Relaxed surfaces of Ta2MoIr (P42/mmc)

Miller indices refer to the conventional cell with roughly a = 5.1 Å, c = 5.0 Å. A slab's termination, or an adsorbate's site, needn't be the most stable one. Unless it was free, the lattice is the bulk crystal's, which may come from another functional.

A (100) slab (6 Ir, 6 Mo and 12 Ta atoms), relaxed in r2SCAN with the first 8 atoms held:
24
Lattice="5.0427 0 0 0 5.1043 0 0 0 28.9314" pbc="T T F"
Mo 1.261 0 12.554
Mo 3.782 0 12.554
Ir 0 2.552 12.554
Ta 2.521 2.552 13.836
Ir 2.521 0 15.106
Ta 0 1.282 15.106
Ta 0 3.823 15.106
Ta 2.521 2.552 16.377
Mo 1.305 0 7.657
Mo 3.738 0 7.657
Ir 0 2.552 7.652
Ta 2.521 2.552 8.479
Ir 2.521 0 10.044
Ta 0 1.276 10.04
Ta 0 3.829 10.04
Ta 2.521 2.552 11.231
Ir 0 2.552 17.61
Mo 1.258 0 17.677
Mo 3.785 0 17.677
Ta 2.521 2.552 18.948
Ta 0 1.289 20.128
Ta 0 3.816 20.128
Ir 2.521 0 20.294
Ta 2.521 2.552 21.408

A (001) slab (6 Ir, 6 Mo and 12 Ta atoms), relaxed in r2SCAN with the first 8 atoms held:
24
Lattice="5.1043 0 0 0 5.1043 0 0 0 28.7676" pbc="T T F"
Mo 0 0 12.493
Ir 2.552 0 13.753
Ta 1.282 2.552 13.753
Ta 3.823 2.552 13.753
Mo 0 0 15.014
Ta 2.552 1.282 16.275
Ir 0 2.552 16.275
Ta 2.552 3.823 16.275
Mo 0 0 7.657
Ir 2.552 0 8.648
Ta 1.27 2.552 8.716
Ta 3.834 2.552 8.716
Mo 0 0 9.99
Ta 2.552 1.283 11.207
Ir 0 2.552 11.223
Ta 2.552 3.821 11.207
Mo 0 0 17.59
Ta 1.284 2.552 18.749
Ta 3.82 2.552 18.749
Ir 2.552 0 18.824
Mo 0 0 20.22
Ir 0 2.552 21.09
Ta 2.552 1.298 21.231
Ta 2.552 3.806 21.231

A (210) slab (20 Ir, 20 Mo and 40 Ta atoms), relaxed in r2SCAN:
80
Lattice="5.0427 0 0 0 22.8272 0 0 0 26.3136" pbc="T T F"
Ir 0 20.389 7.819
Ta 0 13.853 8.213
Ta 0 2.479 8.262
Ta 2.521 21.214 8.394
Ta 2.521 9.645 8.531
Ta 2.521 3.983 8.587
Ir 2.521 1.186 8.661
Ir 2.521 12.501 8.651
Ta 2.521 15.235 8.65
Mo 1.295 6.889 8.828
Mo 3.748 6.889 8.828
Mo 1.318 18.225 8.847
Mo 3.725 18.225 8.847
Ta 0 0.033 9.116
Ta 0 11.515 9.205
Ir 0 4.656 9.589
Ir 0 16.003 9.576
Ta 0 9.127 10.087
Ta 0 20.609 10.325
Ta 2.521 10.762 10.841
Ta 2.521 22.223 10.808
Mo 1.242 2.3 10.878
Mo 3.8 2.3 10.878
Ta 2.521 5.091 10.905
Ir 2.521 7.986 10.948
Mo 1.258 13.682 10.902
Mo 3.784 13.682 10.902
Ta 2.521 16.549 10.88
Ir 2.521 19.483 10.884
Ta 0 6.916 11.524
Ta 0 18.3 11.509
Ir 0 0.029 11.977
Ir 0 11.381 11.984
Ta 0 4.555 12.541
Ta 0 15.936 12.496
Ta 2.521 0.607 13.104
Mo 1.249 9.145 13.137
Mo 3.794 9.145 13.137
Ta 2.521 12.005 13.114
Ir 2.521 3.424 13.157
Ta 2.521 6.241 13.209
Ir 2.521 14.838 13.157
Ta 2.521 17.67 13.199
Mo 1.249 20.53 13.177
Mo 3.794 20.53 13.177
Ta 0 2.293 13.772
Ta 0 13.74 13.817
Ir 0 6.819 14.336
Ir 0 18.295 14.33
Ta 0 11.376 14.804
Ta 0 22.76 14.789
Ta 2.521 1.757 15.409
Mo 1.242 4.548 15.435
Mo 3.8 4.548 15.435
Ir 2.521 10.192 15.43
Ta 2.521 13.126 15.434
Mo 1.258 15.993 15.412
Mo 3.784 15.993 15.412
Ir 2.521 21.69 15.365
Ta 2.521 7.452 15.506
Ta 2.521 18.914 15.472
Ta 0 9.066 15.988
Ta 0 20.549 16.226
Ir 0 2.192 16.724
Ir 0 13.672 16.738
Ta 0 18.16 17.109
Ta 0 6.815 17.197
Mo 1.318 11.451 17.467
Mo 3.725 11.451 17.467
Mo 1.295 22.787 17.486
Mo 3.748 22.787 17.486
Ta 2.521 2.866 17.727
Ir 2.521 5.662 17.653
Ta 2.521 14.44 17.663
Ir 2.521 17.174 17.663
Ta 2.521 20.03 17.783
Ta 2.521 8.462 17.919
Ta 0 4.369 18.051
Ta 0 15.823 18.101
Ir 0 9.286 18.495

A (110) slab (6 Ir, 6 Mo and 12 Ta atoms), relaxed in r2SCAN:
24
Lattice="5.0427 0 0 0 7.2186 0 0 0 25.7279" pbc="T T F"
Ir 2.521 1.706 7.828
Ta 0 1.187 8.333
Ta 2.521 6.051 8.476
Mo 1.222 3.66 9.323
Mo 3.821 3.66 9.323
Ta 0 6.3 10.005
Ta 2.521 0.803 10.159
Ir 0 1.791 11.051
Ir 2.521 5.435 11.126
Ta 2.521 2.734 11.938
Ta 0 4.534 11.94
Mo 1.261 0.037 12.864
Mo 3.782 0.037 12.864
Ta 0 2.734 13.79
Ta 2.521 4.534 13.788
Ir 0 5.435 14.602
Ir 2.521 1.791 14.677
Ta 0 0.803 15.569
Ta 2.521 6.3 15.722
Mo 1.299 3.66 16.405
Mo 3.743 3.66 16.405
Ta 0 6.051 17.252
Ta 2.521 1.187 17.395
Ir 0 1.706 17.9

A (211) slab (10 Ir, 10 Mo and 20 Ta atoms), relaxed in r2SCAN:
40
Lattice="7.1752 0 0 0.0871 8.8051 0 0 0 24.2581" pbc="T T F"
Ta 4.321 4.881 7.718
Mo 6.386 0.655 7.796
Ta 3.652 8.198 7.887
Ta 0.289 3.942 7.97
Ir 1.957 5.994 8.11
Ir 1.852 1.488 8.197
Ta 6.264 6.557 8.444
Mo 4.623 2.082 8.567
Mo 2.767 3.615 9.498
Ta 0.969 8.003 9.517
Ta 0.026 2.268 10.014
Ir 5.471 4.406 10.062
Ta 3.723 6.676 10.05
Ir 5.479 8.76 10.109
Ta 2.712 0.675 10.6
Mo 0.958 5.095 10.589
Ta 4.53 2.193 11.586
Mo 6.388 6.581 11.582
Ta 0.046 0.721 12.125
Ir 1.859 2.905 12.129
Ta 3.672 5.089 12.133
Ir 1.903 7.308 12.129
Ta 6.364 3.617 12.673
Mo 4.593 8.034 12.676
Mo 2.76 0.715 13.669
Ta 1.006 5.135 13.658
Ir 5.502 5.856 14.149
Ir 5.423 1.404 14.196
Ta 3.693 3.542 14.245
Ta 0.083 7.94 14.208
Ta 2.836 6.612 14.741
Mo 0.952 2.195 14.76
Mo 6.271 3.728 15.691
Ta 4.716 8.058 15.814
Ir 1.866 4.322 16.061
Ir 1.848 8.621 16.148
Ta 3.43 1.868 16.288
Ta 0.153 6.418 16.371
Ta 6.573 0.929 16.54
Mo 4.508 5.155 16.462

A (111) slab (16 Ir, 16 Mo and 32 Ta atoms), relaxed in r2SCAN:
64
Lattice="7.1752 0 0 0.0871 12.4777 0 0 0 26.6399" pbc="T T F"
Ir 5.565 11.431 7.832
Ta 7.166 1.313 8.252
Ta 6.042 5.612 8.335
Ta 3.855 7.68 8.325
Ta 2.706 11.561 8.308
Mo 6.546 8.718 8.374
Mo 2.881 2.448 8.492
Ir 5.472 3.126 8.988
Ir 1.865 9.236 9.003
Ta 3.599 5.259 9.548
Ta 4.473 0.493 9.593
Mo 1.081 3.568 9.604
Ta 0.957 6.671 9.616
Mo 4.679 9.823 9.669
Ta 0.191 11.539 9.659
Ir 1.839 1.001 10.419
Ir 5.473 7.233 10.468
Ta 6.32 1.524 11.124
Ta 3.708 3.159 11.14
Mo 6.396 4.692 11.101
Ta 2.782 7.714 11.136
Ta 0.117 9.337 11.118
Mo 2.846 10.9 11.143
Ir 1.908 5.159 11.87
Ir 5.539 11.415 11.862
Ta 3.648 0.975 12.544
Ta 1 2.588 12.54
Mo 4.601 5.661 12.575
Ta 0.133 7.241 12.594
Ta 4.624 8.83 12.568
Mo 1.044 11.88 12.606
Ir 5.489 3.051 13.335
Ir 1.947 9.326 13.305
Mo 6.393 0.497 14.034
Ta 0.129 5.135 14.046
Ta 2.813 3.546 14.072
Mo 2.836 6.715 14.065
Ta 6.436 9.788 14.1
Ta 3.788 11.401 14.096
Ir 1.897 0.962 14.778
Ir 5.528 7.217 14.77
Mo 4.59 1.476 15.497
Ta 0.144 3.04 15.522
Ta 4.654 4.662 15.504
Mo 1.041 7.684 15.539
Ta 3.729 9.218 15.5
Ta 1.116 10.852 15.516
Ir 1.964 5.143 16.172
Ir 5.598 11.375 16.221
Ta 0.07 0.837 16.981
Mo 2.758 2.554 16.971
Ta 6.48 5.705 17.024
Mo 6.356 8.808 17.036
Ta 2.964 11.884 17.047
Ta 3.837 7.117 17.092
Ir 5.572 3.14 17.637
Ir 1.964 9.25 17.652
Mo 4.555 9.928 18.148
Ta 4.73 0.816 18.332
Mo 0.891 3.658 18.266
Ta 3.581 4.697 18.315
Ta 1.394 6.765 18.305
Ta 0.271 11.063 18.388
Ir 1.872 0.945 18.808

A (201) slab (20 Ir, 20 Mo and 40 Ta atoms), relaxed in r2SCAN:
80
Lattice="5.1043 0 0 0 22.6072 0 0 0 26.2857" pbc="T T F"
Ir 0 1.103 7.763
Mo 0 7.879 8.316
Mo 0 19.156 8.333
Ta 2.552 0.433 8.372
Ta 2.552 6.226 8.558
Ta 2.552 11.772 8.55
Ta 2.552 17.431 8.574
Ta 1.283 3.32 8.73
Ta 3.822 3.32 8.73
Ir 2.552 8.954 8.675
Ir 2.552 20.165 8.666
Ta 1.299 14.544 8.781
Ta 3.805 14.544 8.781
Mo 0 21.402 9.149
Mo 0 10.093 9.254
Ir 0 5.587 9.566
Ir 0 16.828 9.582
Mo 0 12.376 10.136
Mo 0 1.053 10.343
Ir 2.552 2.178 10.843
Ta 2.552 5.056 10.849
Ta 2.552 22.007 10.767
Ta 1.277 7.832 10.907
Ta 3.828 7.832 10.907
Ta 2.552 10.735 10.877
Ir 2.552 13.472 10.947
Ta 2.552 16.332 10.894
Ta 1.274 19.107 10.889
Ta 3.831 19.107 10.889
Mo 0 3.304 11.448
Mo 0 14.588 11.499
Ir 0 10.104 11.992
Ir 0 21.375 11.956
Mo 0 5.593 12.526
Mo 0 16.867 12.541
Ta 1.276 1.044 13.118
Ta 3.828 1.044 13.118
Ta 2.552 3.867 13.141
Ir 2.552 6.694 13.143
Ta 2.552 9.521 13.145
Ir 2.552 17.997 13.143
Ta 2.552 20.826 13.082
Ta 1.276 12.344 13.168
Ta 3.828 12.344 13.168
Ta 2.552 15.168 13.203
Mo 0 19.127 13.744
Mo 0 7.794 13.76
Ir 0 3.284 14.294
Ir 0 14.62 14.33
Mo 0 10.083 14.838
Mo 0 21.407 14.787
Ir 2.552 22.523 15.339
Ta 2.552 2.652 15.409
Ta 1.277 5.555 15.379
Ta 3.828 5.555 15.379
Ta 2.552 8.331 15.437
Ir 2.552 11.209 15.443
Ta 1.274 16.887 15.397
Ta 3.831 16.887 15.397
Ta 2.552 19.663 15.391
Ta 2.552 13.987 15.519
Mo 0 12.334 15.943
Mo 0 1.011 16.15
Ir 0 7.8 16.719
Ir 0 19.167 16.704
Mo 0 3.294 17.032
Mo 0 14.592 17.136
Ta 1.299 21.451 17.505
Ta 3.805 21.451 17.505
Ir 2.552 4.433 17.611
Ta 1.283 10.067 17.556
Ta 3.822 10.067 17.556
Ir 2.552 15.83 17.619
Ta 2.552 1.616 17.736
Ta 2.552 7.161 17.727
Ta 2.552 18.563 17.712
Ta 2.552 12.954 17.914
Mo 0 5.508 17.969
Mo 0 16.839 17.952
Ir 0 12.284 18.522

A (221) slab (28 Ir, 28 Mo and 56 Ta atoms), relaxed in r2SCAN:
112
Lattice="11.3036 0 0 -4.6099 13.6814 0 0 0 26.8011" pbc="T T F"
Ta 6.331 0.787 7.574
Ta 0.408 0.54 7.735
Ir 8.914 1.255 7.767
Mo 0.797 11.863 8.141
Ta 7.86 3.764 8.242
Ta 3.402 0.41 8.267
Mo 3.119 4.803 8.381
Ta 5.492 10.822 8.438
Ta 0.715 7.337 8.527
Ir -3.426 11.962 8.514
Ir -1.259 5.315 8.612
Mo 3.117 12.445 8.824
Mo 5.546 5.611 8.946
Ta -0.565 2.634 9.083
Ta 5.12 2.591 9.102
Ta -2.711 9.348 9.127
Ta 2.902 9.42 9.074
Ir 2.171 2.499 9.15
Ir -0.067 9.617 9.211
Mo 5.469 13.29 9.609
Mo 7.75 6.408 9.654
Ir 3.269 6.974 9.853
Ta 5.61 8.563 9.887
Ta 7.829 1.797 10.016
Ta 1.049 5.132 9.96
Ta -1.254 12.03 9.995
Ir 5.594 0.041 10.103
Mo 1.047 0.34 10.526
Mo -1.292 7.235 10.472
Ta 3.876 4.135 10.815
Ir 6.703 4.14 10.875
Ta 9.54 4.098 10.863
Ta 7.264 10.899 10.868
Ta 1.628 10.968 10.86
Ir 4.442 10.975 10.893
Mo 3.33 1.11 11.287
Mo 1.024 7.93 11.291
Ir 10.094 1.504 11.725
Ta 1.048 3.193 11.685
Ta 5.516 6.663 11.651
Ir 7.771 8.341 11.719
Ta -1.259 10.075 11.714
Ta 3.264 13.465 11.68
Mo 3.283 8.732 12.076
Mo 5.563 1.886 12.164
Ta 2.7 5.71 12.517
Ta 8.341 5.677 12.531
Ta 6.085 12.507 12.542
Ir -0.126 5.672 12.557
Ir -2.397 12.499 12.572
Ta 0.425 12.492 12.555
Mo 7.824 2.624 13.002
Mo 5.51 9.46 12.974
Ta 1.066 1.281 13.41
Ir 3.292 3.013 13.401
Ta 5.517 4.745 13.391
Ta -1.267 8.134 13.395
Ir 0.987 9.854 13.401
Ta 3.241 11.575 13.407
Mo 10.063 3.403 13.8
Mo 7.767 10.249 13.827
Ir 6.709 0.355 14.244
Ta 1.549 7.217 14.246
Ir 4.37 7.209 14.23
Ta 3.884 0.317 14.285
Ta 9.546 0.35 14.27
Ta 7.192 7.201 14.259
Mo 1.02 4.14 14.637
Mo -1.31 10.977 14.725
Ta 5.535 2.834 15.116
Ir 7.793 4.523 15.076
Ta -1.291 6.243 15.121
Ta 3.232 9.633 15.087
Ir 5.505 11.367 15.083
Ta -3.543 13.045 15.15
Mo 3.253 4.917 15.514
Mo 0.95 11.778 15.51
Ir -0.12 1.887 15.926
Ta 8.347 1.929 15.938
Ir -2.468 8.733 15.908
Ta 0.345 8.74 15.941
Ta 6.013 8.81 15.933
Ta 2.707 1.892 15.986
Mo 5.536 5.687 16.275
Mo 3.265 12.473 16.329
Ir 0.989 5.985 16.698
Ta 5.534 0.895 16.841
Ta -1.245 4.23 16.785
Ta 3.227 7.678 16.806
Ta -3.636 11.145 16.914
Ir -1.296 12.735 16.948
Mo 5.527 13.3 17.147
Mo 7.808 6.418 17.192
Ir 2.04 10.091 17.59
Ta 1.464 3.436 17.699
Ta 7.148 3.392 17.718
Ir 4.412 3.527 17.651
Ta -0.929 10.289 17.727
Ta 4.684 10.36 17.674
Mo 1.037 0.416 17.855
Mo -1.144 7.263 17.977
Ir 7.842 0.712 18.19
Ir 5.4 7.746 18.287
Ta 1.258 12.371 18.274
Mo 3.464 1.224 18.42
Ta 7.785 8.886 18.363
Ta 3.181 5.616 18.534
Ta 10.026 2.263 18.559
Mo 1.176 7.845 18.66
Ir 8.973 4.772 19.034
Ta 6.175 5.487 19.066
Ta 0.252 5.24 19.227

A (102) slab (20 Ir, 20 Mo and 40 Ta atoms), relaxed in r2SCAN:
80
Lattice="5.1043 0 0 0 22.7724 0 0 0 26.2031" pbc="T T F"
Ir 2.552 22.603 7.797
Ta 2.552 4.732 8.118
Ta 2.552 16.123 8.154
Mo 0 0.716 8.512
Ir 0 3.428 8.604
Ta 1.257 9.043 8.73
Ta 3.848 9.043 8.73
Mo 0 11.926 8.67
Ir 0 14.821 8.652
Ta 1.278 20.444 8.722
Ta 3.827 20.444 8.722
Mo 0 6.179 8.759
Mo 0 17.596 8.752
Ta 2.552 2.35 9.097
Ta 2.552 13.75 9.084
Ir 2.552 6.814 9.613
Ir 2.552 18.222 9.626
Ta 2.552 11.384 10.129
Ta 2.552 0.033 10.295
Mo 0 1.632 10.777
Mo 0 12.994 10.796
Ir 0 21.622 10.829
Ta 1.28 4.483 10.857
Ta 3.824 4.483 10.857
Mo 0 7.363 10.907
Ir 0 10.203 10.883
Ta 1.279 15.881 10.864
Ta 3.825 15.881 10.864
Mo 0 18.753 10.909
Ta 2.552 9.101 11.409
Ta 2.552 20.486 11.461
Ir 2.552 13.6 11.904
Ir 2.552 2.235 11.978
Ta 2.552 6.76 12.499
Ta 2.552 18.149 12.515
Mo 0 2.792 13.049
Ir 0 5.638 13.102
Ta 1.281 11.338 13.076
Ta 3.823 11.338 13.076
Mo 0 14.172 13.056
Ir 0 17.024 13.102
Mo 0 19.877 13.147
Ta 1.281 22.711 13.127
Ta 3.823 22.711 13.127
Mo 0 8.484 13.154
Ta 2.552 4.517 13.704
Ta 2.552 15.9 13.688
Ir 2.552 9.041 14.225
Ir 2.552 20.449 14.299
Ta 2.552 13.563 14.742
Ta 2.552 2.176 14.794
Ir 0 1.073 15.32
Mo 0 3.914 15.296
Ta 1.28 6.794 15.346
Ta 3.824 6.794 15.346
Mo 0 15.295 15.294
Ta 1.279 18.168 15.339
Ta 3.825 18.168 15.339
Mo 0 9.644 15.426
Ir 0 12.427 15.374
Mo 0 21.055 15.407
Ta 2.552 11.244 15.908
Ta 2.552 22.665 16.074
Ir 2.552 4.463 16.59
Ir 2.552 15.827 16.577
Ta 2.552 8.926 17.106
Ta 2.552 20.299 17.119
Mo 0 5.097 17.444
Ta 1.257 2.233 17.473
Ta 3.848 2.233 17.473
Ta 1.278 13.605 17.481
Ta 3.827 13.605 17.481
Mo 0 16.453 17.451
Mo 0 22.123 17.533
Ir 0 7.848 17.599
Ir 0 19.227 17.551
Mo 0 10.56 17.692
Ta 2.552 17.926 18.049
Ta 2.552 6.544 18.085
Ir 2.552 11.446 18.406
